Relaxed crystal structures

FeTh3I3 (P21/m), relaxed in r2SCAN+rVV10:
{"group": "P2_1/m", "cell": {"a": 9.358, "b": 3.952, "c": 12.568, "beta": 92.01}, "sites": [["Fe", "2e", 0.1266, 0.25, 0.1254], ["Th", "2e", 0.0719, 0.25, 0.8905], ["Th", "2e", 0.1242, 0.25, 0.3414], ["Th", "2e", 0.693, 0.25, 0.8775], ["I", "2e", 0.1486, 0.25, 0.618], ["I", "2e", 0.6034, 0.25, 0.6217], ["I", "2e", 0.6199, 0.25, 0.1346]]}

FeTh3Br3 (P21/m), relaxed in r2SCAN+rVV10:
{"group": "P2_1/m", "cell": {"a": 9.007, "b": 3.816, "c": 12.129, "beta": 94.47}, "sites": [["Fe", "2e", 0.1408, 0.25, 0.1314], ["Th", "2e", 0.0672, 0.25, 0.884], ["Th", "2e", 0.1567, 0.25, 0.3575], ["Th", "2e", 0.6701, 0.25, 0.8748], ["Br", "2e", 0.1142, 0.25, 0.6216], ["Br", "2e", 0.5764, 0.25, 0.6254], ["Br", "2e", 0.6338, 0.25, 0.131]]}

Th3AsTe3 (P21/m), relaxed in r2SCAN+rVV10:
{"group": "P2_1/m", "cell": {"a": 8.671, "b": 4.366, "c": 12.264, "beta": 89.25}, "sites": [["Th", "2e", 0.1059, 0.25, 0.1156], ["Th", "2e", 0.1356, 0.25, 0.6348], ["Th", "2e", 0.6437, 0.25, 0.1217], ["As", "2e", 0.1264, 0.25, 0.8736], ["Te", "2e", 0.1333, 0.25, 0.3758], ["Te", "2e", 0.6254, 0.25, 0.8581], ["Te", "2e", 0.6111, 0.25, 0.378]]}

Th3RuI3 (P21/m), relaxed in r2SCAN+rVV10:
{"group": "P2_1/m", "cell": {"a": 9.441, "b": 4.029, "c": 12.655, "beta": 91.53}, "sites": [["Ru", "2e", 0.1271, 0.25, 0.1252], ["Th", "2e", 0.0768, 0.25, 0.888], ["Th", "2e", 0.1258, 0.25, 0.3483], ["Th", "2e", 0.6831, 0.25, 0.8758], ["I", "2e", 0.1454, 0.25, 0.6172], ["I", "2e", 0.6041, 0.25, 0.6205], ["I", "2e", 0.6204, 0.25, 0.1351]]}

La3FeBr3 (P21/m), relaxed in r2SCAN+rVV10:
{"group": "P2_1/m", "cell": {"a": 9.076, "b": 4.233, "c": 11.525, "beta": 94.38}, "sites": [["La", "2e", 0.098, 0.25, 0.3958], ["La", "2e", 0.1276, 0.25, 0.8411], ["La", "2e", 0.6569, 0.25, 0.3577], ["Fe", "2e", 0.1302, 0.25, 0.6527], ["Br", "2e", 0.1246, 0.25, 0.1225], ["Br", "2e", 0.6202, 0.25, 0.6279], ["Br", "2e", 0.6285, 0.25, 0.0991]]}

FeZr3I3 (P21/m), relaxed in r2SCAN+rVV10:
{"group": "P2_1/m", "cell": {"a": 8.565, "b": 3.892, "c": 11.512, "beta": 93.82}, "sites": [["Fe", "2e", 0.055, 0.25, 0.0863], ["Zr", "2e", 0.1242, 0.25, 0.8723], ["Zr", "2e", 0.09, 0.25, 0.303], ["Zr", "2e", 0.7631, 0.25, 0.9063], ["I", "2e", 0.1481, 0.25, 0.6099], ["I", "2e", 0.6502, 0.25, 0.6475], ["I", "2e", 0.5894, 0.25, 0.1309]]}
